Relaxed crystal structures

HfZrSb (Pnma), relaxed in r2SCAN:
{"group": "Pnma", "cell": {"a": 7.433, "b": 3.894, "c": 9.239}, "sites": [["Hf", "4c", 0.1314, 0.25, 0.0659], ["Zr", "4c", 0.0567, 0.25, 0.6744], ["Sb", "4c", 0.2395, 0.25, 0.3659]]}

HfZrSb (I4/mmm), relaxed in r2SCAN:
{"group": "I4/mmm", "cell": {"a": 4.113, "c": 15.828}, "sites": [["Hf", "4c", 0, 0.5, 0], ["Zr", "4e", 0, 0, 0.3234], ["Sb", "4e", 0, 0, 0.1373]]}
